Relaxed structures: Fm-3m Pd(110) on P21/m Bi2In4S9(001)

4 cells of Pd(110) on 1 of Bi2In4S9(001), with [001] along [010]; the film is strained by +0.9% and +0.7% in the plane and −0.5% along its normal. The learned potential PET-MAD placed the film on the substrate, for up to three pairs of terminations. DFT then relaxed up to 6 Å on each side of the interface, with the rest of the substrate held and the rest of the film rigid, and the same atoms of each slab alone.

The interface (Bi8In16Pd36S36), relaxed in r2SCAN+rVV10:
96
Lattice="3.9248 0 0 0 11.127 0 0 0 57.6" pbc="T T F"
S 2.934 2.212 7.25
S 0.987 8.761 7.766
In 0.974 3.622 8.133
S 2.939 5.414 8.549
Bi 0.988 0.069 8.666
In 2.947 7.975 9.366
S 2.95 10.498 10.325
S 0.979 2.996 10.609
S 0.984 7.207 10.915
In 2.941 4.548 10.994
Bi 0.981 10.96 13.04
S 2.944 1.674 13.385
S 2.944 5.205 13.37
In 0.981 6.854 13.412
S 2.944 8.853 13.762
S 0.981 10.969 15.628
In 2.944 1.841 15.978
S 0.981 3.49 16.02
S 0.981 7.021 16.005
Bi 2.944 8.863 16.351
In 0.981 4.766 18.105
S 2.944 0.719 18.224
S 2.944 6.057 18.893
S 0.981 9.226 19.747
In 0.981 0.733 19.83
S 0.981 3.285 20.218
In 2.944 4.758 21.242
Bi 2.944 8.914 21.548
S 2.944 0.433 21.723
S 0.981 6.323 22.065
S 2.944 3.588 23.524
S 0.981 9.478 23.866
Bi 0.981 0.997 24.041
In 0.981 5.153 24.346
S 2.944 6.626 25.37
S 2.944 0.685 25.842
In 2.944 9.178 25.758
S 0.981 3.854 26.695
S 0.981 9.192 27.365
In 2.944 5.145 27.484
Bi 0.981 1.049 29.238
S 2.944 2.89 29.583
S 2.944 6.421 29.569
In 0.981 8.07 29.611
S 2.944 10.069 29.961
S 0.981 1.058 31.826
In 2.944 3.057 32.176
S 0.981 4.706 32.218
S 0.981 8.237 32.203
Bi 2.944 10.078 32.549
S 2.944 2.778 34.63
In 0.984 5.423 34.572
S 2.946 6.721 35.322
S 0.982 10.565 35.601
In 0.982 1.803 35.847
S 0.983 4.08 37.012
S 0.985 7.868 37.721
In 2.945 5.683 37.815
Bi 2.944 10.058 37.831
S 2.945 1.909 38.667
Pd 0.982 0.729 39.423
Pd 0.983 3.568 39.45
Pd 0.983 6.345 39.505
Pd 0.981 9.107 39.662
Pd 2.945 4.941 40.841
Pd 2.944 7.711 40.945
Pd 2.944 10.54 40.905
Pd 2.945 2.159 40.957
Pd 0.982 0.762 42.308
Pd 0.982 3.563 42.262
Pd 0.982 6.314 42.271
Pd 0.982 9.124 42.315
Pd 2.944 2.161 43.637
Pd 2.945 4.933 43.62
Pd 2.944 10.497 43.648
Pd 2.944 7.708 43.661
Pd 0.982 0.757 45.018
Pd 0.982 3.539 45.018
Pd 0.982 6.321 45.018
Pd 0.982 9.102 45.018
Pd 2.946 2.148 46.352
Pd 2.946 4.93 46.352
Pd 2.946 7.711 46.352
Pd 2.946 10.493 46.352
Pd 0.984 0.759 47.711
Pd 0.984 3.541 47.711
Pd 0.984 6.322 47.711
Pd 0.984 9.104 47.711
Pd 2.947 2.147 49.117
Pd 2.947 4.929 49.117
Pd 2.947 7.711 49.117
Pd 2.947 10.492 49.117
Pd 0.985 0.754 50.365
Pd 0.985 3.536 50.365
Pd 0.985 6.318 50.365
Pd 0.985 9.1 50.365

The strained slab of Fm-3m Pd(110) alone (Pd36), relaxed in r2SCAN+rVV10:
36
Lattice="3.9248 0 0 0 11.127 0 0 0 24" pbc="T T F"
Pd 0.983 0.721 6.657
Pd 0.983 3.502 6.657
Pd 0.983 6.284 6.656
Pd 0.983 9.066 6.657
Pd 2.944 2.112 7.881
Pd 2.945 4.894 7.881
Pd 2.945 7.676 7.881
Pd 2.944 10.458 7.88
Pd 0.981 0.724 9.296
Pd 0.981 3.506 9.296
Pd 0.981 6.288 9.295
Pd 0.981 9.069 9.295
Pd 2.942 2.116 10.649
Pd 2.942 4.898 10.648
Pd 2.943 7.679 10.648
Pd 2.942 10.461 10.648
Pd 0.98 0.725 12.01
Pd 0.98 3.507 12.01
Pd 0.98 6.289 12.01
Pd 0.98 9.07 12.01
Pd 2.943 2.116 13.344
Pd 2.943 4.898 13.344
Pd 2.943 7.679 13.344
Pd 2.943 10.461 13.344
Pd 0.982 0.727 14.703
Pd 0.982 3.509 14.703
Pd 0.982 6.29 14.703
Pd 0.982 9.072 14.703
Pd 2.945 2.115 16.109
Pd 2.945 4.897 16.109
Pd 2.945 7.679 16.109
Pd 2.945 10.46 16.109
Pd 0.983 0.723 17.357
Pd 0.983 3.504 17.357
Pd 0.983 6.286 17.357
Pd 0.983 9.068 17.357

The interface (Bi8In16Pd36S36), relaxed in r2SCAN+rVV10:
96
Lattice="3.9248 0 0 0 11.127 0 0 0 57.6" pbc="T T F"
S 2.253 0.038 7.215
S 3.44 3.932 7.637
In 1.527 2.415 7.661
In 0.333 10.594 8.864
S 0.827 8.088 8.973
S 0.979 1.736 10.006
In 3.086 3.481 10.482
Bi 2.799 7.756 10.816
S 2.897 10.298 11.049
S 1.104 5.033 11.173
S 2.944 2.372 12.79
S 0.981 8.262 13.132
Bi 0.981 10.908 13.307
In 0.981 3.938 13.612
S 2.944 5.41 14.636
In 2.944 7.962 15.024
S 2.944 10.596 15.108
S 0.981 2.639 15.961
S 0.981 7.976 16.631
In 2.944 3.929 16.75
Bi 0.981 10.96 18.504
S 2.944 1.674 18.849
S 2.944 5.205 18.834
In 0.981 6.854 18.877
S 2.944 8.853 19.227
S 0.981 10.969 21.092
In 2.944 1.841 21.442
S 0.981 3.49 21.484
S 0.981 7.021 21.47
Bi 2.944 8.863 21.815
In 0.981 4.766 23.569
S 2.944 0.719 23.688
S 2.944 6.057 24.358
S 0.981 9.226 25.211
In 0.981 0.733 25.295
S 0.981 3.285 25.682
In 2.944 4.758 26.707
Bi 2.944 8.914 27.012
S 2.944 0.433 27.187
S 0.981 6.323 27.529
S 2.944 3.588 28.988
S 0.981 9.478 29.33
Bi 0.981 0.997 29.505
In 0.981 5.153 29.811
S 2.944 6.626 30.835
In 2.944 9.178 31.223
S 2.944 0.685 31.306
S 0.981 3.854 32.159
S 0.981 9.192 32.829
In 2.944 5.145 32.948
Bi 1.037 0.968 34.572
S 2.97 2.794 34.894
S 2.99 6.409 35.036
In 1.046 8.091 35.117
S 2.918 9.989 35.49
S 0.995 1.293 37.268
In 3.025 3.062 37.555
S 1.087 4.736 37.623
S 0.52 7.807 37.782
Bi 3.04 10.186 38.273
Pd 1.105 6.215 39.355
Pd 1.093 0.668 39.607
Pd 1.098 3.431 39.612
Pd 1.15 8.943 39.714
Pd 3.051 4.846 40.906
Pd 3.06 2.057 40.966
Pd 3.084 7.543 40.989
Pd 3.067 10.381 41.08
Pd 1.099 3.424 42.328
Pd 1.106 6.188 42.3
Pd 1.104 0.655 42.352
Pd 1.113 8.978 42.392
Pd 3.071 2.033 43.705
Pd 3.067 4.811 43.677
Pd 3.074 7.573 43.711
Pd 3.072 10.374 43.751
Pd 1.108 0.631 45.081
Pd 1.108 3.413 45.081
Pd 1.108 6.194 45.081
Pd 1.108 8.976 45.081
Pd 3.072 2.022 46.415
Pd 3.072 4.803 46.415
Pd 3.072 7.585 46.415
Pd 3.072 10.367 46.415
Pd 1.11 0.632 47.774
Pd 1.11 3.414 47.774
Pd 1.11 6.196 47.774
Pd 1.11 8.978 47.774
Pd 3.073 2.021 49.18
Pd 3.073 4.803 49.18
Pd 3.073 7.584 49.18
Pd 3.073 10.366 49.18
Pd 1.111 0.628 50.428
Pd 1.111 3.41 50.428
Pd 1.111 6.192 50.428
Pd 1.111 8.973 50.428

The interface (Bi8In16Pd36S36), relaxed in r2SCAN+rVV10:
96
Lattice="3.9248 0 0 0 11.127 0 0 0 60.48" pbc="T T F"
Bi 0.971 10.991 6.592
S 2.934 1.51 6.953
S 0.973 10.216 8.956
In 2.935 0.742 9.857
S 0.974 2.454 9.879
In 0.979 3.542 12.049
S 2.941 10.638 12.016
S 2.941 4.879 12.714
S 0.98 8.017 13.631
In 0.979 10.613 13.644
S 0.981 2.07 14.077
In 2.944 3.542 15.102
Bi 2.944 7.698 15.407
S 2.944 10.344 15.582
S 0.981 5.108 15.924
S 2.944 2.372 17.383
S 0.981 8.262 17.725
Bi 0.981 10.908 17.9
In 0.981 3.938 18.206
S 2.944 5.41 19.23
In 2.944 7.962 19.618
S 2.944 10.596 19.701
S 0.981 2.639 20.554
S 0.981 7.976 21.224
In 2.944 3.929 21.343
Bi 0.981 10.96 23.097
S 2.944 1.674 23.443
S 2.944 5.205 23.428
In 0.981 6.854 23.47
S 2.944 8.853 23.82
S 0.981 10.969 25.686
In 2.944 1.841 26.036
S 0.981 3.49 26.078
S 0.981 7.021 26.063
Bi 2.944 8.863 26.408
In 0.981 4.766 28.162
S 2.944 0.719 28.281
S 2.944 6.057 28.951
S 0.981 9.226 29.804
In 0.981 0.733 29.888
S 0.981 3.285 30.276
In 2.944 4.758 31.3
Bi 2.944 8.914 31.605
S 2.944 0.433 31.78
S 0.981 6.323 32.123
S 2.944 3.588 33.581
S 0.981 9.478 33.923
Bi 0.981 0.997 34.098
In 0.981 5.153 34.404
S 2.943 6.683 35.371
In 2.938 9.248 35.837
S 2.943 0.71 35.879
S 0.985 3.882 36.821
In 2.948 5.254 37.428
S 0.976 9.208 37.466
S 2.964 6.269 39.649
In 1.003 7.995 39.612
S 2.853 9.749 40.406
Bi 1.124 0.503 41.583
S 0.886 7.681 42.332
Pd 3.29 9.652 42.766
Pd 2.911 6.695 43.045
Pd 3.019 4.03 43.135
Pd 3.071 1.37 43.159
Pd 1.03 5.459 44.415
Pd 1.163 11.035 44.389
Pd 1.083 2.713 44.45
Pd 1.143 8.294 44.499
Pd 3.073 1.324 45.837
Pd 3.038 4.096 45.841
Pd 3.057 6.872 45.848
Pd 3.093 9.693 45.772
Pd 1.097 2.707 47.203
Pd 1.092 5.491 47.182
Pd 1.109 8.289 47.17
Pd 1.115 11.053 47.162
Pd 3.066 1.324 48.553
Pd 3.066 4.105 48.553
Pd 3.066 6.887 48.553
Pd 3.066 9.669 48.553
Pd 1.105 2.714 49.887
Pd 1.105 5.496 49.887
Pd 1.105 8.278 49.887
Pd 1.105 11.06 49.887
Pd 3.068 1.325 51.246
Pd 3.068 4.107 51.246
Pd 3.068 6.889 51.246
Pd 3.068 9.67 51.246
Pd 1.106 2.713 52.652
Pd 1.106 5.495 52.652
Pd 1.106 8.277 52.652
Pd 1.106 11.059 52.652
Pd 3.069 1.321 53.9
Pd 3.069 4.103 53.9
Pd 3.069 6.884 53.9
Pd 3.069 9.666 53.9
